Relaxed surfaces of Rb2Lu2Ti3O10 (Pbca)

Miller indices refer to the conventional cell with roughly a = 30.9 Å, b = 5.3 Å, c = 5.4 Å. A slab's termination, or an adsorbate's site, needn't be the most stable one. Unless it was free, the lattice is the bulk crystal's, which may come from another functional.

A (100) slab (8 Lu, 40 O, 8 Rb and 12 Ti atoms), relaxed in r2SCAN:
68
Lattice="5.2869 0 0 0 5.4227 0 0 0 44.2488" pbc="T T F"
Rb 2.751 2.631 7.939
Rb 5.179 5.342 7.939
O 0.18 2.621 8.556
O 2.463 5.333 8.556
Ti 5.244 2.659 10.281
Ti 2.686 5.37 10.281
O 3.641 1.672 10.398
O 4.29 4.383 10.398
O 1.103 1.153 10.963
O 1.54 3.865 10.963
Lu 2.543 2.375 12.291
Lu 0.101 5.086 12.291
O 3.28 0.231 12.616
O 4.65 2.942 12.616
O 1.076 1.117 13.828
O 1.568 3.829 13.828
Ti 2.644 0.002 14.394
Ti 5.286 2.714 14.394
O 3.717 1.596 14.959
O 4.213 4.308 14.959
O 0.635 2.48 16.172
O 2.009 5.192 16.172
Lu 5.19 0.337 16.499
Lu 2.74 3.049 16.499
O 3.749 1.559 17.825
O 4.181 4.27 17.825
O 1.006 1.048 18.389
O 1.637 3.759 18.389
Ti 2.604 0.053 18.509
Ti 0.039 2.764 18.509
O 2.832 0.086 20.237
O 5.098 2.797 20.237
Rb 0.122 0.07 20.849
Rb 2.521 2.781 20.849
Rb 2.766 0.07 23.399
Rb 5.164 2.781 23.399
O 0.189 0.086 24.012
O 2.455 2.797 24.012
Ti 5.248 0.053 25.74
Ti 2.683 2.764 25.74
O 3.65 1.048 25.859
O 4.28 3.759 25.859
O 1.106 1.559 26.424
O 1.537 4.27 26.424
Lu 2.546 0.337 27.75
Lu 0.097 3.049 27.75
O 3.278 2.48 28.076
O 4.652 5.192 28.076
O 1.074 1.596 29.289
O 1.569 4.308 29.289
Ti 0.001 0.002 29.855
Ti 2.642 2.714 29.855
O 3.719 1.117 30.42
O 4.211 3.829 30.42
O 0.636 0.231 31.633
O 2.007 2.942 31.633
Lu 5.186 2.375 31.958
Lu 2.744 5.086 31.958
O 3.747 1.153 33.286
O 4.184 3.865 33.286
O 0.997 1.672 33.851
O 1.646 4.383 33.851
Ti 2.601 2.659 33.968
Ti 0.043 5.37 33.968
O 2.824 2.621 35.693
O 5.107 5.333 35.693
Rb 0.107 2.631 36.309
Rb 2.536 5.342 36.309

A (111) slab (24 Lu, 120 O, 24 Rb and 36 Ti atoms), relaxed in r2SCAN with the first 82 atoms held:
204
Lattice="7.5734 0 0 3.6907 31.1172 0 0 0 28.8232" pbc="T T F"
O 1.886 10.54 12.127
Lu 3.766 11.878 12.113
O 8.109 26.101 12.104
Lu 6.229 27.396 12.441
Lu 5.843 0.514 12.486
O 1.837 13.384 12.474
O 8.158 28.945 12.455
Lu 1.92 0.497 12.625
O 6.312 14.51 12.592
Lu 9.88 27.379 12.579
O 3.683 30.066 12.611
O 6.263 17.354 12.939
O 7.615 1.793 12.961
O 4.561 2.355 13.009
Lu 4.384 16.016 12.953
O 9.317 17.911 13.029
Lu 8.035 15.999 13.091
Rb 2.267 4.81 13.183
Rb 7.997 20.357 13.277
Rb 5.881 4.788 13.358
O 2.302 7.942 13.507
Rb 4.037 20.335 13.453
O 5.967 25.363 13.491
O 8.055 23.486 13.624
O 4.353 27.586 13.584
O 4.127 10.347 13.701
O 5.823 7.909 13.778
Ti 6.006 9.64 13.848
Ti 2.166 9.633 13.902
O 6.625 11.988 13.904
O 4.003 23.453 13.894
Ti 4.139 25.19 13.92
O 4.124 13.197 14.001
O 2.507 15.556 14.016
Ti 7.872 25.183 13.974
O 5.969 29.879 14.139
O 9.751 25.833 14.287
O 8.471 31.076 14.337
O 7.91 9.698 14.361
Ti 2.23 13.717 14.412
Ti 6.016 13.717 14.412
Ti 4.075 29.275 14.412
Ti 7.862 29.275 14.412
O 2.281 1.6 14.536
O 4.122 17.735 14.463
O 7.252 27.475 14.487
O 9.754 28.671 14.684
Ti 4.16 2.25 14.849
O 1.952 11.877 14.807
O 7.909 14.236 14.822
Ti 0.32 2.243 14.903
O 8.03 3.98 14.929
O 5.407 15.446 14.919
Ti 2.294 17.8 14.921
Ti 6.027 17.793 14.975
O 6.209 19.524 15.046
O 7.906 17.087 15.122
O 3.978 3.947 15.199
O 3.797 30.965 15.24
O 6.065 2.07 15.333
O 9.731 19.491 15.316
Rb 7.995 7.098 15.37
Rb 4.036 7.076 15.546
Rb 6.151 22.645 15.465
Rb 9.766 22.623 15.64
Lu 3.998 11.434 15.732
O 2.716 9.522 15.794
O 7.471 25.078 15.814
O 5.769 10.079 15.884
Lu 7.649 11.417 15.87
O 4.418 25.64 15.862
Lu 2.153 0.054 16.244
O 5.72 12.923 16.231
Lu 10.112 26.936 16.198
O 4.467 28.484 16.212
O 2.622 14.049 16.35
Lu 6.189 26.919 16.337
Lu 5.803 0.037 16.382
O 7.566 29.606 16.369
O 3.924 1.332 16.719
Lu 8.267 15.555 16.71
O 2.573 16.894 16.697
Rb 5.686 24.394 7.576
Rb 9.599 24.631 7.575
O 7.272 26.291 8.35
O 4.07 26.647 8.389
O 4.161 29.387 8.794
O 2.325 15.049 8.925
Lu 5.814 27.892 9.008
Lu 9.981 28.108 9
Rb 3.886 20.256 9.097
O 7.842 28.826 9.144
O 2.256 17.814 9.244
Rb 7.762 20.178 9.159
O 5.44 18.184 9.306
O 6.021 15.513 9.427
Lu 8.148 16.253 9.445
Lu 3.996 16.438 9.509
O 6.062 8.594 9.61
O 3.979 24.064 9.6
O 1.96 8.655 9.739
O 7.654 23.894 9.711
O 9.523 26.059 9.789
O 7.805 10.883 10.007
Ti 7.702 25.614 10.026
Ti 5.96 10.144 10.248
Ti 2.069 10.27 10.196
O 2.595 12.376 10.178
Ti 3.868 25.724 10.2
O 7.81 13.893 10.421
O 4.055 10.294 10.518
Ti 2.201 14.069 10.527
O 5.839 26.295 10.541
O 9.644 30.111 10.517
Ti 4.031 29.928 10.59
O 0.74 0.534 10.662
Ti 5.989 14.144 10.739
O 7.704 18.047 10.731
O 5.959 2.086 10.839
O 3.429 27.879 10.813
Ti 7.819 29.785 10.76
Rb 4.013 7.386 10.942
O 5.637 12.386 10.938
O 5.897 29.138 10.952
O 4.212 4.412 11.144
O 4.056 14.741 11.065
Ti 5.878 18.371 11.1
O 9.766 19.996 11.131
Ti 7.803 2.609 11.209
Ti 4.115 2.732 11.229
O 9.152 15.977 11.25
Ti 9.634 18.219 11.21
Rb 7.76 7.345 11.276
O 5.818 20.122 11.295
O 3.796 0.328 11.392
O 2.218 2.468 11.448
O 7.713 4.29 11.369
O 4.01 17.576 11.398
Rb 9.768 23.042 11.562
Rb 5.842 23.093 11.698
Lu 7.74 11.959 11.948
O 3.569 25.484 12.042
O 6.428 10.005 12.055
O 0.89 1.949 16.781
O 5.605 17.428 16.769
Lu 4.293 15.474 16.875
Rb 6.191 4.34 17.126
Rb 2.264 4.392 17.261
O 8.023 9.857 17.425
O 9.814 24.965 17.375
O 8.237 27.105 17.431
O 6.215 7.311 17.529
Rb 4.273 20.088 17.547
O 4.319 23.143 17.454
Ti 2.399 9.214 17.613
O 2.881 11.456 17.574
Ti 7.918 24.701 17.594
Ti 4.23 24.824 17.614
O 2.267 7.438 17.692
Ti 6.154 9.062 17.723
O 7.82 23.021 17.68
O 7.976 12.692 17.758
O 6.395 15.047 17.885
Rb 8.019 20.047 17.882
O 9.826 29.413 17.871
O 6.074 25.347 17.985
O 4.721 30.671 18.01
O 4.328 9.386 18.093
Ti 6.044 13.289 18.084
Ti 7.904 28.765 18.063
O 3.719 26.899 18.162
Ti 4.118 28.622 18.233
O 6.193 1.138 18.282
Ti 2.258 13.365 18.297
O 7.977 17.14 18.306
O 6.079 28.439 18.306
O 4.223 13.54 18.402
Ti 0.591 1.71 18.624
O 1.864 15.057 18.646
Ti 2.39 17.163 18.627
Ti 6.072 17.289 18.575
Ti 4.33 1.819 18.797
O 4.228 16.55 18.817
O 2.51 1.374 19.034
O 4.379 3.539 19.112
O 2.499 18.778 19.084
O 0.48 3.37 19.223
O 5.971 18.84 19.213
Lu 8.036 10.996 19.315
Lu 3.885 11.18 19.378
O 6.012 11.921 19.397
O 6.592 9.249 19.517
O 2.203 9.619 19.579
Rb 8.147 7.177 19.726
Rb 4.27 7.255 19.664
O 7.881 29.724 19.679
Lu 5.743 30.442 19.823
Lu 9.91 30.658 19.815
O 2.134 12.384 19.898
O 3.988 29.164 20.029
O 0.389 0.786 20.434
O 4.761 1.142 20.474
Rb 2.433 2.802 21.248
Rb 6.346 3.04 21.247

A (010) slab (16 Lu, 80 O, 16 Rb and 24 Ti atoms), relaxed in r2SCAN with the first 56 atoms held:
136
Lattice="5.4227 0 0 0 30.8861 0 0 0 26.0458" pbc="T T F"
O 2.943 13.665 11.066
O 5.191 29.108 11.066
O 5.338 5.842 11.511
O 2.796 21.285 11.511
Lu 2.375 2.105 11.604
Rb 5.354 8.99 11.578
Lu 0.337 17.548 11.604
Rb 2.78 24.433 11.578
Ti 0 0 11.701
Ti 5.371 4.115 11.739
Ti 2.659 11.328 11.663
Ti 2.711 15.443 11.701
Ti 2.763 19.558 11.739
Ti 0.052 26.771 11.663
Rb 2.643 6.453 11.825
Lu 5.086 13.338 11.799
Rb 0.068 21.896 11.825
Lu 3.048 28.782 11.799
O 2.627 9.601 11.891
O 0.084 25.044 11.891
O 0.231 1.778 12.336
O 2.48 17.221 12.336
O 1.662 3.995 12.71
O 1.049 19.438 12.71
O 1.152 12.012 12.809
O 1.116 14.877 12.776
O 1.559 27.455 12.809
O 1.595 30.32 12.776
O 3.864 12.012 13.237
O 4.27 27.455 13.237
O 4.374 3.995 13.336
O 3.827 14.877 13.27
O 3.76 19.438 13.336
O 4.307 30.32 13.27
O 2.943 1.778 13.709
O 5.191 17.221 13.709
Rb 5.354 6.453 14.221
O 5.338 9.601 14.155
Lu 2.375 13.338 14.247
Rb 2.78 21.896 14.221
O 2.796 25.044 14.155
Lu 0.337 28.782 14.247
Ti 2.711 0 14.345
Ti 2.659 4.115 14.306
Ti 0 15.443 14.345
Ti 0.052 19.558 14.306
Lu 5.086 2.105 14.442
Ti 5.371 11.328 14.383
Lu 3.048 17.548 14.442
Ti 2.763 26.771 14.383
O 2.627 5.842 14.535
Rb 2.643 8.99 14.468
O 0.084 21.285 14.535
Rb 0.068 24.433 14.468
O 0.231 13.665 14.98
O 2.48 29.108 14.98
O 4.437 3.407 7.953
O 3.697 18.85 7.953
O 3.811 12.05 8.104
O 4.323 27.493 8.104
Rb 2.648 9.469 8.169
Rb 0.064 24.912 8.169
O 2.25 1.699 8.33
O 3.55 15.38 8.328
O 0.462 17.143 8.33
O 4.584 30.823 8.328
Rb 0.037 5.996 8.478
Rb 2.675 21.439 8.478
O 5.36 9.779 8.662
O 2.774 25.222 8.662
O 2.718 5.436 8.791
O 5.416 20.879 8.791
Lu 0.166 1.932 8.936
Lu 2.546 17.375 8.936
Ti 2.976 3.738 8.974
Lu 2.542 13.465 9.031
Ti 5.158 19.181 8.974
Lu 0.169 28.908 9.031
Ti 2.926 0.108 9.077
Ti 5.221 11.453 9.105
O 0.35 13.756 9.108
Ti 5.208 15.551 9.077
Ti 2.913 26.896 9.105
O 2.361 29.199 9.108
O 1.65 11.594 10.015
O 1.062 27.037 10.015
O 1.206 3.387 10.161
O 1.505 18.83 10.161
O 1.14 0.431 10.277
O 1.571 15.874 10.277
O 3.924 3.362 10.588
O 4.21 18.805 10.588
O 3.708 0.477 10.746
O 4.427 15.92 10.746
O 4.399 11.485 10.759
O 3.735 26.928 10.759
O 0.996 0.477 15.3
O 1.688 11.485 15.287
O 1.715 15.92 15.3
O 1.023 26.928 15.287
O 1.213 3.362 15.458
O 1.498 18.805 15.458
O 3.852 0.431 15.768
O 4.282 15.874 15.768
O 3.918 3.387 15.884
O 4.216 18.83 15.884
O 4.361 11.594 16.03
O 3.773 27.037 16.03
Ti 2.51 11.453 16.94
O 3.061 13.756 16.938
Ti 0.202 26.896 16.94
O 5.073 29.199 16.938
Ti 0.214 0.108 16.969
Lu 5.254 13.465 17.014
Ti 2.497 15.551 16.969
Lu 2.88 28.908 17.014
Lu 2.877 1.932 17.11
Ti 0.265 3.738 17.072
Lu 5.257 17.375 17.11
Ti 2.447 19.181 17.072
O 0.007 5.436 17.255
O 2.704 20.879 17.255
O 2.648 9.779 17.383
O 0.063 25.222 17.383
Rb 2.748 5.996 17.568
Rb 5.386 21.439 17.568
O 4.961 1.699 17.716
O 0.838 15.38 17.718
O 3.173 17.143 17.716
O 1.873 30.823 17.718
Rb 5.359 9.469 17.877
O 1.1 12.05 17.942
Rb 2.775 24.912 17.877
O 1.612 27.493 17.942
O 1.726 3.407 18.093
O 0.986 18.85 18.093

A (011) slab (24 Lu, 120 O, 24 Rb and 36 Ti atoms), relaxed in r2SCAN with the first 80 atoms held:
204
Lattice="7.5734 0 0 0 30.8861 0 0 0 29.2309" pbc="T T F"
O 0.143 16.009 12.121
O 5.215 17.221 12.07
O 0.14 18.874 12.072
Lu 5.997 28.782 12.081
O 0.145 11.448 12.215
O 1.76 13.665 12.393
O 0.47 29.108 13.053
O 2.085 26.891 13.231
O 2.086 0.566 13.325
O 4.588 1.778 13.376
O 2.089 3.431 13.374
Lu 3.806 13.338 13.364
O 0.264 5.842 13.474
Rb 0.229 8.99 13.533
Lu 7.456 13.338 13.504
Ti 3.968 4.115 13.605
Rb 4.114 21.896 13.628
O 4.172 25.044 13.592
Ti 0.192 0 13.669
Ti 3.979 0 13.669
Ti 0.128 4.115 13.66
O 3.786 5.842 13.746
Rb 3.844 8.99 13.71
O 2.524 11.448 13.659
O 5.577 12.012 13.68
O 5.528 14.877 13.679
O 2.43 16.009 13.659
O 2.38 18.874 13.658
O 5.434 19.438 13.679
Ti 0.256 26.771 13.678
Ti 3.989 26.771 13.733
Lu 0.501 17.548 13.834
Rb 0.155 21.896 13.805
O 0.12 25.044 13.864
Lu 4.152 17.548 13.974
O 5.868 27.455 13.964
O 3.37 29.108 13.963
O 5.871 30.32 14.013
O 5.873 3.995 14.107
O 7.488 1.778 14.285
O 6.198 17.221 14.945
O 0.239 19.438 15.123
O 0.241 14.877 15.218
Lu 1.961 2.105 15.257
O 0.244 12.012 15.267
O 2.743 13.665 15.268
Lu 5.611 2.105 15.397
Rb 5.958 6.453 15.426
O 5.992 9.601 15.367
Ti 2.123 11.328 15.498
O 2.326 21.285 15.485
Rb 2.269 24.433 15.521
O 3.683 0.566 15.571
O 3.732 3.431 15.573
O 0.678 3.995 15.552
Rb 1.998 6.453 15.603
O 1.94 9.601 15.639
Ti 5.856 11.328 15.553
Ti 2.133 15.443 15.562
Ti 5.92 15.443 15.562
Ti 2.144 19.558 15.626
Ti 5.984 19.558 15.571
O 3.589 26.891 15.572
O 0.535 27.455 15.551
O 0.584 30.32 15.552
Rb 5.883 24.433 15.698
Lu 6.229 28.782 15.727
O 5.848 21.285 15.757
O 4.026 16.009 15.906
O 1.524 17.221 15.855
O 4.023 18.874 15.857
Lu 2.306 28.782 15.867
O 4.028 11.448 16
O 5.642 13.665 16.178
O 4.353 29.108 16.838
O 5.967 26.891 17.016
O 5.969 0.566 17.11
Lu 0.115 13.338 17.15
O 0.897 1.778 17.161
O 5.972 3.431 17.159
Rb 5.714 25.509 7.425
Rb 1.792 25.23 7.475
O 3.39 27.18 8.022
O 0.181 27.548 8.011
O 0.288 30.314 8.097
Lu 1.938 28.851 8.481
Lu 6.098 29.094 8.468
O 3.962 29.806 8.488
O 4.094 5.729 9.517
Rb 0.028 21.243 9.456
O 0.086 25.126 9.521
O 5.635 27.145 9.484
O 5.783 3.386 9.64
O 7.486 5.639 9.589
O 0.545 1.885 9.665
Rb 3.883 21.437 9.669
O 3.779 24.952 9.662
Ti 0.187 0.163 9.825
O 5.785 0.291 9.758
Ti 3.817 26.708 9.775
Ti 0.058 3.994 9.904
O 5.983 16.045 9.933
O 5.98 18.855 9.922
O 1.588 19.182 9.94
Ti 7.561 26.854 9.917
Ti 3.936 0.032 10.007
Ti 3.948 4.118 9.975
Rb 1.984 7.293 9.951
O 2.044 3.903 10.144
O 1.946 27.433 10.188
O 2.016 30.303 10.25
Lu 4.281 17.408 10.251
O 7.156 29.04 10.288
O 3.628 1.753 10.422
O 2.169 16.572 10.43
Lu 0.116 17.494 10.369
Lu 5.735 2.097 11.434
Rb 5.757 6.698 11.445
O 3.853 19.316 11.363
O 2.153 9.658 11.503
O 3.898 11.966 11.541
O 6.298 13.523 11.529
O 5.923 21.261 11.54
Lu 1.772 2.164 11.61
O 3.902 14.963 11.62
Ti 5.848 15.259 11.642
Rb 5.891 24.398 11.604
O 5.653 9.723 11.747
Ti 2.011 19.633 11.688
O 1.919 21.387 11.663
Rb 1.945 24.476 11.723
O 4.182 27.418 11.737
O 7.429 0.61 11.84
O 7.451 3.481 11.778
O 4.401 3.973 11.778
Ti 5.766 19.524 11.827
O 7.262 26.823 11.784
O 4.23 30.209 11.756
Ti 2.049 11.31 11.87
Ti 5.748 11.418 11.851
Ti 2.118 15.386 11.888
Lu 2.31 28.768 11.981
Lu 3.802 13.325 17.25
Ti 3.994 30.829 17.343
Ti 0.346 4.081 17.404
O 6.424 11.38 17.447
O 6.257 16.054 17.391
Ti 4.063 26.753 17.361
Ti 0.364 26.861 17.38
Ti 4.102 4.19 17.543
Rb 4.167 9.033 17.508
O 1.93 11.975 17.494
O 1.883 14.766 17.475
O 6.235 18.924 17.453
O 1.711 19.416 17.453
O 0.459 25.166 17.484
O 4.193 5.944 17.568
Rb 0.221 8.955 17.627
Lu 4.341 17.607 17.62
O 2.211 30.406 17.611
Ti 0.265 30.702 17.589
O 0.189 5.818 17.691
O 3.959 25.101 17.728
O 2.214 27.41 17.69
O 7.387 28.966 17.702
Lu 0.377 17.54 17.797
Rb 0.355 22.141 17.786
O 2.259 3.873 17.867
O 3.943 1.129 18.801
O 2.484 17.196 18.809
Lu 5.996 2.051 18.862
O 6.529 13.597 18.942
Lu 1.832 1.965 18.98
O 4.167 11.99 19.043
O 4.096 14.86 18.981
O 4.069 19.346 19.087
Ti 2.177 15.475 19.223
O 0.129 0.602 19.298
O 0.133 3.412 19.309
O 4.524 3.739 19.291
Ti 6.125 11.411 19.313
Ti 6.054 19.437 19.327
Ti 2.165 19.561 19.256
Rb 4.128 22.736 19.28
Ti 5.926 15.606 19.406
Ti 2.295 11.265 19.456
O 0.327 15.734 19.473
Rb 2.229 5.994 19.562
O 2.333 9.509 19.569
O 5.567 17.328 19.566
O 0.329 18.829 19.591
O 6.199 21.082 19.642
O 6.026 9.683 19.71
O 0.477 11.702 19.747
O 2.018 21.172 19.714
Rb 6.085 5.799 19.774
O 2.151 14.363 20.743
Lu 4.175 13.407 20.75
Lu 0.014 13.651 20.763
O 5.824 14.871 21.134
O 2.722 11.737 21.209
O 5.931 12.105 21.22
Rb 4.321 9.787 21.755
Rb 0.398 10.066 21.806

A (001) slab (16 Lu, 80 O, 16 Rb and 24 Ti atoms), relaxed in r2SCAN with the first 56 atoms held:
136
Lattice="5.2869 0 0 0 30.8861 0 0 0 26.3386" pbc="T T F"
Lu 2.546 17.548 11.477
Lu 5.189 28.782 11.477
O 3.279 1.778 11.582
O 0.635 13.665 11.582
O 0.19 21.285 11.729
Rb 2.767 21.896 11.745
Rb 0.124 24.433 11.745
O 2.833 25.044 11.729
Ti 2.643 0 11.814
Ti 0 15.443 11.814
Ti 5.249 19.558 11.762
Ti 2.605 26.771 11.762
Ti 2.682 4.115 11.866
O 2.453 5.842 11.898
Rb 5.163 6.453 11.882
Rb 2.52 8.99 11.882
O 5.097 9.601 11.898
Ti 0.038 11.328 11.866
O 4.652 17.221 12.045
O 2.008 29.108 12.045
Lu 0.097 2.105 12.15
Lu 2.741 13.338 12.15
O 4.278 3.995 12.863
O 1.635 11.448 12.863
O 1.569 16.009 12.93
O 4.212 30.32 12.93
O 1.536 18.874 12.966
O 4.179 27.455 12.966
O 1.569 0.566 13.409
O 1.536 3.431 13.373
O 4.179 12.012 13.373
O 4.212 14.877 13.409
O 4.278 19.438 13.476
O 1.635 26.891 13.476
Lu 0.097 17.548 14.188
Lu 2.741 28.782 14.188
O 4.652 1.778 14.294
O 2.008 13.665 14.294
O 2.453 21.285 14.441
O 5.097 25.044 14.441
Ti 0 0 14.525
Ti 2.643 15.443 14.525
Ti 2.682 19.558 14.473
Rb 5.163 21.896 14.457
Rb 2.52 24.433 14.457
Ti 0.038 26.771 14.473
Ti 5.249 4.115 14.577
O 0.19 5.842 14.609
Rb 2.767 6.453 14.593
Rb 0.124 8.99 14.593
O 2.833 9.601 14.609
Ti 2.605 11.328 14.577
O 3.279 17.221 14.756
O 0.635 29.108 14.756
Lu 2.546 2.105 14.862
Lu 5.189 13.338 14.862
O 4.214 19.166 8.065
O 1.57 27.163 8.065
O 1.468 3.422 8.15
O 4.111 12.021 8.15
O 1.718 0.098 8.302
O 4.361 15.346 8.302
Rb 5.166 21.767 8.444
Rb 2.523 24.562 8.444
Rb 2.766 6.121 8.494
Rb 0.122 9.322 8.494
O 4.597 1.676 8.71
O 1.953 13.767 8.71
O 2.463 21.204 8.873
O 5.106 25.125 8.873
Lu 5.035 17.389 9.001
Lu 2.392 28.94 9.001
O 0.184 5.749 9.083
O 2.828 9.694 9.083
Ti 2.779 19.511 9.133
Ti 0.136 26.819 9.133
Ti 0.127 0.15 9.179
Ti 0.154 4.017 9.241
Ti 2.797 11.426 9.241
Ti 2.771 15.293 9.179
O 2.936 17.274 9.299
O 0.292 29.056 9.299
Lu 2.597 2.094 9.367
Lu 5.24 13.349 9.367
O 3.662 3.903 10.098
O 1.018 11.54 10.098
O 0.984 15.97 10.238
O 1.033 18.868 10.182
O 3.676 27.461 10.182
O 3.627 30.36 10.238
O 0.974 0.546 10.785
O 1.124 3.415 10.764
O 3.767 12.028 10.764
O 3.618 14.897 10.785
O 3.625 19.423 10.78
O 0.981 26.906 10.78
O 3.625 3.98 15.558
O 0.981 11.463 15.558
O 0.974 15.989 15.553
O 1.124 18.858 15.574
O 3.767 27.472 15.574
O 3.618 30.34 15.553
O 0.984 0.526 16.1
O 3.627 14.917 16.1
O 1.033 3.425 16.156
O 3.676 12.018 16.156
O 3.662 19.346 16.241
O 1.018 26.983 16.241
O 2.936 1.83 17.04
O 0.292 13.613 17.04
Lu 2.597 17.537 16.971
Lu 5.24 28.792 16.971
Ti 0.154 19.46 17.097
Ti 2.797 26.869 17.097
Ti 2.779 4.067 17.205
Ti 0.136 11.376 17.205
Ti 0.127 15.593 17.16
Ti 2.771 30.736 17.16
Lu 5.035 1.946 17.337
Lu 2.392 13.497 17.337
O 0.184 21.192 17.256
O 2.828 25.138 17.256
O 2.463 5.761 17.465
O 5.106 9.682 17.465
O 4.597 17.119 17.629
O 1.953 29.21 17.629
Rb 2.766 21.564 17.845
Rb 0.122 24.765 17.845
Rb 5.166 6.324 17.895
Rb 2.523 9.119 17.895
O 1.718 15.541 18.036
O 4.361 30.789 18.036
O 1.468 18.865 18.188
O 4.111 27.464 18.188
O 4.214 3.723 18.274
O 1.57 11.72 18.274

A (210) slab (24 Lu, 120 O, 24 Rb and 36 Ti atoms), relaxed in r2SCAN:
204
Lattice="5.4227 0 0 0 32.6459 0 0 0 30.9561" pbc="T T F"
O 4.527 14.796 7.285
Rb 5.281 7.2 7.582
Rb 2.783 24.204 7.687
O 0.161 11.959 7.87
O 3.572 0.353 8.181
O 4.228 9.523 8.152
Ti 0.089 13.658 8.205
O 4.345 17.534 8.211
O 0.161 24.486 8.391
O 2.479 7.471 8.453
O 3.728 26.601 8.502
Lu 3.29 15.683 8.814
Ti 2.801 9.045 9.091
O 1.673 14.141 9.137
Lu 4.906 31.666 9.232
Ti 5.215 25.926 9.29
Rb 2.809 19.828 9.359
Rb 5.41 3.248 9.5
O 0.577 27.716 9.524
Ti 2.669 1.015 9.577
Lu 5.072 10.87 9.589
O 2.865 11.33 9.575
Ti 0.004 17.739 9.591
O 1.1 30.293 9.567
O 4.376 13.827 9.741
O 2.735 2.756 9.762
O 1.655 16.833 9.901
O 0.08 19.442 9.995
O 3.849 29.863 9.967
O 0.977 0.365 10.075
Lu 2.737 27.483 10.136
O 1.08 9.351 10.23
Rb 2.646 5.797 10.536
O 5.348 6.553 10.542
Ti 2.682 12.885 10.467
Rb 0.108 22.545 10.495
O 4.348 16.522 10.619
Ti 0.067 29.177 10.616
O 3.83 9.066 10.73
O 2.83 23.068 10.705
O 1.598 25.731 10.674
O 3.759 0.049 10.801
O 4.257 25.624 10.931
O 0.97 12.277 11.2
Lu 0.414 14.887 11.189
Ti 5.406 8.057 11.403
Lu 2.329 30.967 11.395
O 2.509 14.535 11.629
Ti 2.754 24.509 11.667
O 1.655 28.622 11.742
O 3.687 12.034 11.925
Ti 2.747 16.876 11.87
O 0.165 30.82 11.88
Lu 2.337 10.14 12.016
O 2.816 18.607 12.038
O 4.336 28.152 12.039
Ti 0.001 0.401 12.093
O 5.381 2.159 12.157
O 1.672 7.916 12.392
Lu 0.322 26.377 12.441
Rb 2.695 2.639 12.628
O 1.025 16.512 12.661
Rb 0.068 19.162 12.69
O 1.09 24.218 12.707
O 1.716 0.054 12.848
O 0.263 10.24 12.869
Ti 5.387 12.086 12.92
Rb 5.39 5.069 13.027
O 4.426 7.67 13.003
O 5.214 14.055 13.031
Rb 2.753 21.482 13.1
O 3.803 24.094 13.245
O 3.748 16.295 13.319
O 2.437 26.535 13.27
Ti 2.804 28.352 13.285
O 2.995 30.327 13.328
O 2.66 5.529 13.465
O 4.427 32.574 13.559
Lu 3.064 14.058 13.705
O 0.05 21.846 13.7
Ti 2.699 7.232 13.815
O 3.001 9.739 14.037
Lu 5.133 30.359 14
O 1.599 12.295 14.052
Ti 0.04 23.531 14.101
Ti 0.038 16.049 14.291
O 5.178 26.047 14.475
O 1.165 28.623 14.483
Ti 2.694 32.298 14.497
O 4.328 12.142 14.581
Lu 5.109 9.089 14.668
Rb 2.762 18.25 14.95
O 3.893 28.466 14.91
Lu 3.079 25.391 15.027
Rb 5.388 1.887 15.131
O 1.579 15.055 15.094
O 0.079 17.588 15.096
O 2.641 1.243 15.206
O 1.197 7.481 15.164
Ti 2.754 11.177 15.277
O 1.565 23.788 15.443
O 1.178 31.351 15.372
O 4.276 14.907 15.513
O 3.889 7.344 15.584
Ti 0.043 27.518 15.679
Rb 2.677 4.162 15.825
O 5.353 4.805 15.75
O 3.908 31.214 15.792
Lu 0.367 13.303 15.929
O 2.791 21.107 15.86
O 4.291 23.64 15.862
O 1.181 10.229 16.046
Rb 0.051 20.445 16.006
Lu 2.397 29.605 16.288
O 1.617 26.553 16.375
Ti 5.406 6.396 16.459
O 3.877 10.072 16.473
O 2.467 12.648 16.481
Ti 2.749 22.646 16.665
Ti 2.751 15.163 16.855
O 4.31 26.4 16.904
O 0.289 28.955 16.919
Lu 2.421 8.336 16.956
Ti 5.41 31.463 17.141
O 2.762 16.848 17.256
Lu 0.353 24.637 17.251
O 1.716 6.121 17.397
O 5.372 0.52 17.491
O 0.283 8.368 17.628
O 1.036 22.4 17.637
Ti 0.092 10.343 17.671
O 5.148 12.16 17.686
O 1.091 14.6 17.711
Rb 2.679 0.98 17.929
Rb 0.041 17.213 17.856
O 2.503 24.64 17.925
Ti 2.676 26.609 18.036
O 1.715 31.025 17.953
O 4.428 5.995 18.108
O 2.974 28.455 18.087
O 3.802 14.476 18.249
Rb 5.407 3.41 18.328
Rb 2.779 19.533 18.266
O 3.737 22.183 18.295
Lu 3.033 12.318 18.515
O 4.383 30.779 18.564
O 2.669 3.89 18.799
Ti 2.712 5.648 18.863
O 1.625 10.542 18.917
O 0.104 20.088 18.918
Lu 5.048 28.554 18.941
O 0.976 26.661 19.031
O 2.876 7.875 19.076
Ti 0.036 21.819 19.086
O 4.366 10.072 19.215
Ti 0.043 14.186 19.289
O 5.221 24.159 19.327
Lu 5.041 7.728 19.561
Ti 2.695 30.637 19.553
Lu 3.126 23.808 19.767
O 3.681 26.418 19.756
O 1.545 13.07 20.025
O 1.047 6 20.155
O 1.118 29.629 20.227
Ti 2.778 9.518 20.34
O 4.309 12.964 20.282
O 0.119 15.627 20.252
O 1.636 22.173 20.337
Rb 5.358 0.252 20.42
O 2.636 32.141 20.414
Rb 2.819 16.15 20.462
Ti 5.393 25.809 20.489
O 3.791 29.344 20.726
Lu 0.025 11.212 20.82
O 3.689 5.684 20.881
O 1.138 8.832 20.989
O 2.792 19.252 20.961
O 4.366 21.862 21.055
O 0.024 3.293 21.194
O 1.664 24.868 21.215
Ti 5.38 5.034 21.38
O 3.811 8.402 21.389
O 3.289 10.978 21.432
Ti 2.715 20.956 21.365
O 0.153 27.365 21.381
Lu 2.36 27.825 21.367
Rb 2.699 2.801 21.456
Rb 0.097 18.867 21.597
Lu 2.194 7.029 21.724
Ti 2.504 12.768 21.666
O 4.384 24.554 21.819
Ti 0.09 29.649 21.865
Lu 0.579 23.012 22.142
O 1.017 12.093 22.454
O 5.191 31.224 22.504
O 2.872 14.209 22.565
O 1.633 21.161 22.745
O 0.861 5.695 22.776
Ti 2.8 25.037 22.751
O 1.516 29.172 22.804
O 2.872 26.736 23.086
Rb 0.072 14.491 23.269
Rb 2.57 31.495 23.374
O 1.815 23.899 23.671
